Relaxed structures: Fd-3m ZnAl2O4(111) on C2/m NiPS3(001)

2 cells of ZnAl2O4(111) on 1 of NiPS3(001), with [1-10] along [100]; the film is strained by +1.8% and +1.7% in the plane and −0.8% along its normal. The learned potential PET-MAD placed the film on the substrate, for up to three pairs of terminations. DFT then relaxed up to 6 Å on each side of the interface, with the rest of the substrate held and the rest of the film rigid, and the same atoms of each slab alone.

The interface (32 Al, 16 Ni, 64 O, 16 P, 48 S and 16 Zn atoms), relaxed in r2SCAN+rVV10:
192
Lattice="5.8008 0 0 0 10.0412 0 0 0 56" pbc="T T F"
S 2.509 0.794 6.911
S 5.338 2.51 6.903
S 2.509 4.227 6.911
S 5.409 5.814 6.911
S 2.437 7.531 6.903
S 5.409 9.248 6.911
P 1.52 2.51 7.353
P 4.42 7.531 7.353
Ni 4.413 0.839 8.433
Ni 4.413 4.181 8.433
Ni 1.512 5.86 8.433
Ni 1.512 9.202 8.433
P 1.505 2.51 9.512
P 4.405 7.531 9.512
S 0.516 0.794 9.955
S 3.488 2.51 9.963
S 0.516 4.227 9.955
S 3.416 5.814 9.955
S 0.587 7.531 9.963
S 3.416 9.248 9.955
S 4.422 0.794 13.24
S 1.45 2.51 13.232
S 4.422 4.227 13.24
S 1.521 5.814 13.24
S 4.35 7.531 13.232
S 1.521 9.248 13.24
P 3.433 2.51 13.683
P 0.532 7.531 13.683
Ni 0.525 0.839 14.762
Ni 0.525 4.181 14.762
Ni 3.425 5.86 14.762
Ni 3.425 9.202 14.762
P 3.418 2.51 15.842
P 0.517 7.531 15.842
S 2.429 0.794 16.284
S 5.401 2.51 16.292
S 2.429 4.227 16.284
S 5.329 5.814 16.284
S 2.5 7.531 16.292
S 5.329 9.248 16.284
S 0.534 0.794 19.57
S 3.363 2.51 19.562
S 0.534 4.227 19.57
S 3.434 5.814 19.57
S 0.462 7.531 19.562
S 3.434 9.248 19.57
P 5.345 2.51 20.012
P 2.445 7.531 20.012
Ni 2.438 0.839 21.092
Ni 2.438 4.181 21.092
Ni 5.338 5.86 21.092
Ni 5.338 9.202 21.092
P 5.331 2.51 22.171
P 2.43 7.531 22.171
S 4.342 0.794 22.614
S 1.513 2.51 22.622
S 4.342 4.227 22.614
S 1.441 5.814 22.614
S 4.413 7.531 22.622
S 1.441 9.248 22.614
S 2.455 0.78 25.939
S 5.263 2.499 25.946
S 2.419 4.224 25.907
S 5.347 5.827 25.931
S 2.384 7.556 25.916
S 5.364 9.255 25.949
P 1.451 2.497 26.364
P 4.363 7.545 26.403
Ni 4.292 4.22 27.406
Ni 1.475 5.909 27.411
Ni 4.368 0.807 27.473
Ni 1.47 9.205 27.476
P 1.471 2.406 28.541
P 4.315 7.558 28.576
S 0.471 4.219 28.867
S 3.452 2.518 28.975
S 3.346 5.816 28.985
S 0.526 7.532 28.989
S 3.347 9.268 29.05
S 0.449 0.763 29.061
Al 0.564 4.393 31.167
Zn 3.481 2.638 31.707
Zn 0.589 7.803 31.679
O 1.89 3.648 31.991
O 5.061 3.647 32.023
O 0.578 5.892 32.018
O 2.151 8.607 32.144
O 4.817 8.604 32.131
O 3.483 0.899 32.164
O 0.585 1.071 32.214
O 3.486 6.028 32.244
Al 2.042 0.18 33.071
Al 4.927 0.179 33.067
Al 3.485 7.744 33.082
Al 0.58 2.608 33.236
Al 2.097 5.271 33.223
Al 4.867 5.268 33.231
O 0.587 4.377 34.061
O 3.488 9.386 34.114
O 1.865 1.792 34.289
O 5.1 1.79 34.289
O 3.48 4.539 34.285
O 2.187 6.781 34.294
O 4.779 6.78 34.298
O 0.583 9.61 34.259
Zn 3.484 2.656 34.916
Zn 0.584 7.773 34.892
Al 0.582 1.004 35.483
Al 3.482 6.078 35.51
Zn 3.485 9.401 36.044
Zn 0.585 4.37 36.075
O 1.871 0.286 36.716
O 5.097 0.298 36.712
O 0.574 2.508 36.712
O 2.196 5.319 36.712
O 4.771 5.306 36.716
O 3.474 7.529 36.712
O 3.476 2.707 36.837
O 0.576 7.727 36.837
Al 2.03 1.869 37.8
Al 4.93 1.867 37.798
Al 3.48 4.378 37.799
Al 2.03 6.888 37.798
Al 4.93 6.889 37.8
Al 0.58 9.398 37.799
O 0.583 1.03 38.761
O 3.484 6.05 38.761
O 3.487 1.227 38.886
O 4.762 3.437 38.886
O 2.19 3.45 38.883
O 0.586 6.248 38.886
O 1.862 8.458 38.886
O 5.09 8.471 38.883
Zn 0.575 4.38 39.504
Zn 3.476 9.4 39.504
Al 3.481 2.704 40.108
Al 0.58 7.725 40.108
Zn 0.584 1.029 40.71
Zn 3.484 6.05 40.71
O 2.196 1.972 41.328
O 4.771 1.959 41.333
O 3.474 4.182 41.328
O 1.871 6.98 41.333
O 5.097 6.992 41.328
O 0.574 9.203 41.328
O 0.576 4.38 41.453
O 3.476 9.401 41.453
Al 3.48 1.031 42.416
Al 2.03 3.541 42.415
Al 4.93 3.542 42.417
Al 0.58 6.051 42.416
Al 2.03 8.563 42.417
Al 4.93 8.561 42.415
O 3.484 2.703 43.377
O 0.583 7.724 43.377
O 2.19 0.103 43.5
O 4.762 0.09 43.503
O 0.586 2.901 43.503
O 1.862 5.111 43.503
O 5.09 5.124 43.5
O 3.487 7.921 43.503
Zn 0.574 1.027 44.184
Zn 3.474 6.061 44.164
Al 0.577 4.345 44.717
Al 3.477 9.429 44.738
Zn 3.476 2.653 45.337
Zn 0.576 7.782 45.3
O 3.476 0.819 45.935
O 1.882 3.664 45.912
O 5.07 3.667 45.908
O 0.576 5.906 45.946
O 2.194 8.622 45.91
O 4.76 8.623 45.913
O 0.577 1.05 46.093
O 3.477 6.06 46.203
Al 1.951 5.146 47.004
Al 5.003 5.146 47.004
Al 3.476 7.853 46.981
Al 2.023 0.238 47.162
Al 4.929 0.237 47.161
Al 0.575 2.67 47.181
O 0.576 4.4 47.969
O 3.475 9.369 47.977
O 0.576 9.544 48.029
O 1.899 1.824 48.07
O 5.051 1.823 48.067
O 3.476 4.524 48.254
O 2.146 6.777 48.286
O 4.81 6.776 48.284
Zn 0.575 7.816 48.422
Zn 3.477 2.588 48.459
Al 3.479 6.034 49.065

The strained slab of Fd-3m ZnAl2O4(111) alone (32 Al, 64 O and 16 Zn atoms), relaxed in r2SCAN+rVV10:
112
Lattice="5.8008 0 0 0 10.0412 0 0 0 32" pbc="T T F"
Al 0.584 4.404 7.116
Zn 0.584 7.868 7.647
Zn 3.484 2.598 7.667
O 1.937 3.66 7.79
O 5.03 3.662 7.788
O 0.585 5.927 7.851
O 2.158 8.614 8.047
O 4.81 8.613 8.049
O 3.484 0.883 8.078
O 0.584 1.076 8.117
O 3.484 6.036 8.131
Al 3.484 7.768 8.942
Al 2.038 0.16 8.958
Al 4.93 0.161 8.957
Al 0.585 2.568 9.145
Al 2.116 5.294 9.107
Al 4.851 5.293 9.108
O 0.583 4.367 9.88
O 3.484 9.385 10.018
O 1.868 1.806 10.193
O 5.1 1.806 10.19
O 3.483 4.532 10.15
O 2.182 6.766 10.191
O 4.785 6.765 10.194
O 0.583 9.616 10.167
Zn 3.485 2.655 10.817
Zn 0.584 7.781 10.784
Al 0.584 0.998 11.382
Al 3.483 6.089 11.402
Zn 3.485 9.403 11.936
Zn 0.585 4.37 11.96
O 1.871 0.287 12.609
O 5.097 0.299 12.604
O 0.574 2.509 12.604
O 2.197 5.32 12.604
O 4.771 5.307 12.609
O 3.475 7.53 12.604
O 3.477 2.708 12.729
O 0.576 7.728 12.729
Al 2.03 1.869 13.693
Al 4.93 1.868 13.691
Al 3.48 4.379 13.692
Al 2.03 6.889 13.691
Al 4.93 6.89 13.693
Al 0.58 9.399 13.692
O 0.583 1.031 14.653
O 3.484 6.051 14.653
O 3.487 1.228 14.779
O 4.763 3.438 14.779
O 2.19 3.451 14.776
O 0.587 6.249 14.779
O 1.862 8.459 14.779
O 5.091 8.472 14.776
Zn 0.576 4.38 15.396
Zn 3.476 9.401 15.396
Al 3.481 2.705 16
Al 0.581 7.726 16
Zn 0.584 1.03 16.602
Zn 3.485 6.051 16.602
O 2.197 1.973 17.221
O 4.771 1.96 17.226
O 3.475 4.183 17.221
O 1.871 6.981 17.226
O 5.097 6.993 17.221
O 0.574 9.203 17.221
O 0.576 4.381 17.346
O 3.477 9.402 17.346
Al 3.48 1.032 18.308
Al 2.03 3.542 18.308
Al 4.93 3.543 18.309
Al 0.58 6.052 18.308
Al 2.03 8.564 18.309
Al 4.93 8.562 18.308
O 3.484 2.704 19.27
O 0.583 7.725 19.27
O 2.19 0.104 19.392
O 4.763 0.091 19.395
O 0.587 2.902 19.395
O 1.862 5.112 19.395
O 5.091 5.125 19.392
O 3.487 7.922 19.395
Zn 0.574 1.028 20.077
Zn 3.475 6.062 20.057
Al 0.577 4.346 20.61
Al 3.478 9.43 20.631
Zn 3.476 2.654 21.229
Zn 0.576 7.783 21.193
O 3.476 0.82 21.828
O 1.883 3.665 21.804
O 5.07 3.667 21.801
O 0.577 5.907 21.838
O 2.195 8.623 21.802
O 4.76 8.624 21.806
O 0.577 1.051 21.985
O 3.477 6.061 22.096
Al 1.951 5.147 22.897
Al 5.003 5.147 22.897
Al 3.477 7.854 22.873
Al 2.023 0.239 23.055
Al 4.929 0.238 23.054
Al 0.576 2.671 23.074
O 0.576 4.401 23.862
O 3.475 9.37 23.869
O 0.576 9.545 23.921
O 1.899 1.825 23.963
O 5.052 1.824 23.96
O 3.476 4.524 24.147
O 2.147 6.778 24.179
O 4.81 6.777 24.176
Zn 0.576 7.817 24.315
Zn 3.477 2.589 24.351
Al 3.479 6.035 24.958
